Relaxed surfaces of SrCaS2O8 (P-1)

Miller indices refer to the conventional cell with roughly a = 6.8 Å, b = 7.1 Å, c = 6.5 Å, alpha = 90.0°, beta = 103.8°, gamma = 90.0°. A slab's termination, or an adsorbate's site, needn't be the most stable one. Unless it was free, the lattice is the bulk crystal's, which may come from another functional.

A (010) slab (4 Ca, 32 O, 8 S and 4 Sr atoms), relaxed in r2SCAN:
48
Lattice="6.4965 0 0 -1.5455 6.6178 0 0 0 29.1538" pbc="T T F"
O 0.224 1.626 7.693
O 3.55 6.445 8.103
S 5.667 1.095 8.575
O 4.566 2.088 8.761
Ca 2.242 1.392 8.885
O 2.254 3.798 9.001
O 0.645 5.643 9.175
Sr 4.558 4.714 9.786
O -0.157 0.805 9.896
S 1.34 4.551 9.898
O 0.296 3.634 10.399
O 2.165 5.095 11.004
O 2.397 1.535 11.185
O 4.253 3.016 11.72
O 5.062 5.738 12.127
Sr 0.06 1.817 12.226
S 3.342 1.982 12.236
O 4.169 0.852 12.691
O 0.165 4.188 13.188
O 2.522 2.549 13.349
S -0.746 5.332 13.374
Ca 2.374 5.196 13.471
O 0.122 6.465 13.799
O 4.698 5.009 14.361
O -0.281 1.581 14.793
O 4.295 0.125 15.355
Ca 2.044 1.394 15.683
S 5.164 1.258 15.78
O 1.895 4.041 15.805
O 4.252 2.402 15.966
O 0.248 5.738 16.463
S 1.075 4.608 16.918
Sr 4.357 4.773 16.928
O 5.851 0.852 17.027
O 0.164 3.574 17.433
O 2.02 5.055 17.969
O 2.252 1.495 18.149
O 4.121 2.955 18.755
S 3.077 2.039 19.255
O 4.574 5.784 19.258
Sr -0.141 1.876 19.368
O 3.772 0.947 19.979
O 2.163 2.792 20.152
Ca 2.175 5.198 20.269
O -0.149 4.502 20.393
S -1.25 5.495 20.578
O 0.867 0.145 21.051
O 4.193 4.964 21.461

A (1-10) slab (6 Ca, 48 O, 12 S and 6 Sr atoms), relaxed in r2SCAN:
72
Lattice="6.4965 0 0 1.7235 9.6556 0 0 0 30.7751" pbc="T T F"
O 6.091 7.814 7.675
O 4.325 6.388 8.623
S 5.27 7.516 8.848
Sr 1.976 7.612 8.798
O 4.42 8.688 9.243
O 6.529 3.975 9.413
O 6.277 0.275 9.538
O 2.079 5.281 9.652
O 6.201 7.14 9.947
O 4.596 1.94 10.144
S 1.184 4.262 10.262
Ca 4.316 4.378 10.253
O 2.085 3.087 10.457
S 5.539 0.907 10.646
Ca 2.439 0.777 10.936
O 2.321 7.783 11.264
O 6.402 9.598 11.379
O 6.561 1.464 11.571
O 7.192 4.735 11.591
O 4.167 6.29 11.83
S 3.249 7.335 12.321
Sr 6.525 7.235 12.403
O 4.422 3.506 12.505
O 4.078 8.516 12.732
O 2.775 1.82 13.183
O 2.425 6.838 13.435
Sr 6.871 3.033 13.531
S 3.639 2.965 13.628
O 2.737 3.99 14.192
O 6.421 5.411 14.343
O 6.799 8.922 14.323
O 0.503 0.731 14.624
O 4.594 2.469 14.639
O 4.808 7.056 15.024
Ca 4.462 9.451 15.1
S 7.829 9.404 15.263
S 5.698 5.975 15.512
Ca 2.568 5.928 15.675
O 2.222 8.322 15.751
O 0.713 3.254 16.137
O 4.803 4.992 16.151
O 5.382 0.312 16.432
O 6.728 6.457 16.452
O 2.57 1.733 16.583
S 1.668 2.759 17.147
Sr 4.932 2.69 17.244
O 4.605 8.541 17.34
O 2.531 3.903 17.592
O 2.952 6.862 18.043
O 0.885 2.217 18.27
Sr 7.002 8.143 18.372
S 3.781 8.044 18.454
O 2.864 9.089 18.945
O 4.612 0.988 19.184
O 5.242 4.26 19.204
O 7.125 5.781 19.396
O 4.71 7.596 19.511
Ca 2.868 4.947 19.839
S 6.265 4.816 20.129
O 3.222 2.636 20.318
Ca 0.991 1.345 20.522
S 4.123 1.461 20.513
O 0.711 3.784 20.631
O 7.326 8.239 20.828
O 3.228 0.442 21.123
O 5.526 5.448 21.237
O 5.275 1.748 21.362
O 2.61 6.69 21.532
S 1.76 7.862 21.927
Sr 5.054 7.767 21.977
O 2.706 8.991 22.152
O 7.436 7.565 23.1

A (110) slab (6 Ca, 48 O, 12 S and 6 Sr atoms), relaxed in r2SCAN:
72
Lattice="6.4965 0 0 -1.3676 9.6684 0 0 0 30.4946" pbc="T T F"
O 0.442 1.58 7.667
O 5.073 3.081 8.276
S 5.937 1.952 8.675
Ca 2.537 1.782 8.851
O 5.008 0.824 8.989
O 0.946 5.499 9.148
O 0.796 9.154 9.528
O 2.759 3.961 9.609
O 0.234 2.361 9.888
O -1.034 7.592 9.985
Sr 5.2 4.959 10.096
S 1.947 5.093 10.126
O 2.928 6.175 10.401
S -0.07 8.545 10.574
Sr 3.191 8.682 10.712
O 2.975 1.585 11.077
O -0.872 9.582 11.265
O 1.259 4.704 11.406
O 0.837 7.874 11.54
O 4.799 3.075 11.817
S 3.826 2.041 12.204
Ca 0.632 2.116 12.243
O 5.264 5.937 12.462
O 4.613 0.86 12.652
O 3.578 7.638 13.009
O 2.881 2.526 13.22
Ca 1.013 6.324 13.421
S 4.357 6.466 13.496
O 3.362 5.457 13.908
O 0.837 0.528 14.106
O 0.556 3.911 14.258
O 1.183 8.512 14.466
O 5.225 6.916 14.612
O 5.268 2.419 14.903
Sr 3.636 9.478 14.957
S 0.403 9.597 15.085
S -0.266 3.415 15.409
Sr 2.997 3.534 15.538
O 2.732 0.925 15.592
O 1.408 6.096 15.883
O 5.449 4.501 16.029
O -0.42 9.101 16.237
O 0.667 2.816 16.389
O 3.27 7.555 16.586
S 2.276 6.546 16.999
Ca -0.876 6.688 17.073
O 5.119 0.818 17.275
O 3.055 5.374 17.485
O 3.388 2.484 17.843
O 1.368 7.075 18.032
Ca 0.872 1.228 18.251
S 4.174 1.303 18.291
O 3.202 0.269 18.678
O -0.7 5.138 18.954
O -1.123 8.308 19.089
O 1.009 3.431 19.23
O 5.026 1.759 19.418
Sr 3.441 4.33 19.783
S 0.207 4.468 19.921
O 3.705 6.837 20.093
S 4.686 7.919 20.369
Sr 1.433 8.053 20.399
O 1.17 5.421 20.509
O 1.27 0.983 20.606
O 3.874 9.052 20.885
O 5.837 3.858 20.966
O -0.809 7.513 21.346
O 2.992 2.52 21.506
Ca 5.463 1.562 21.644
S 2.064 1.392 21.819
O 2.927 0.263 22.219
O 1.062 1.764 22.827

A (100) slab (4 Ca, 32 O, 8 S and 4 Sr atoms), relaxed in r2SCAN:
48
Lattice="6.4965 0 0 0.178 7.0398 0 0 0 28.131" pbc="T T F"
O 0.598 1.055 7.63
O 0.527 5.047 8.313
O 2.485 2.4 8.428
S 1.601 1.226 8.681
O 2.526 0.049 8.783
Sr 4.877 1.203 8.921
O 5.088 3.688 8.944
Ca 2.683 4.672 9.407
S 6.083 4.703 9.372
O 5.267 5.877 9.818
O 0.856 1.396 9.965
O 0.387 4.239 10.545
O 3.128 2.978 11.028
O 4.757 1.261 11.507
O 2.879 5.662 11.539
Ca 0.871 2.439 12.141
S 4.005 2.419 12.079
O 0.986 0.017 12.524
O 5.019 3.385 12.541
Sr 5.342 5.927 12.56
S 2.108 5.944 12.766
O 3.096 2.003 13.159
O 1.299 4.764 13.202
O 3.087 6.268 13.818
O 5.447 0.798 14.313
O 0.739 2.302 14.929
O 5.438 5.063 14.972
S 6.427 1.122 15.365
O 0.873 0.009 15.607
Sr 3.192 1.139 15.571
O 3.515 3.681 15.59
Ca 1.167 4.627 15.99
S 4.529 4.647 16.052
O 5.655 1.404 16.592
O 3.777 5.805 16.624
O 5.407 4.088 17.103
O 1.651 2.827 17.586
O 1.182 5.67 18.166
O 3.267 1.189 18.313
Ca 5.851 2.394 18.724
S 2.451 2.363 18.759
O 3.446 3.378 19.187
Sr 3.657 5.863 19.21
O 6.008 7.017 19.348
S 0.437 5.84 19.45
O 6.049 4.666 19.703
O 1.511 2.019 19.818
O 1.44 6.011 20.501
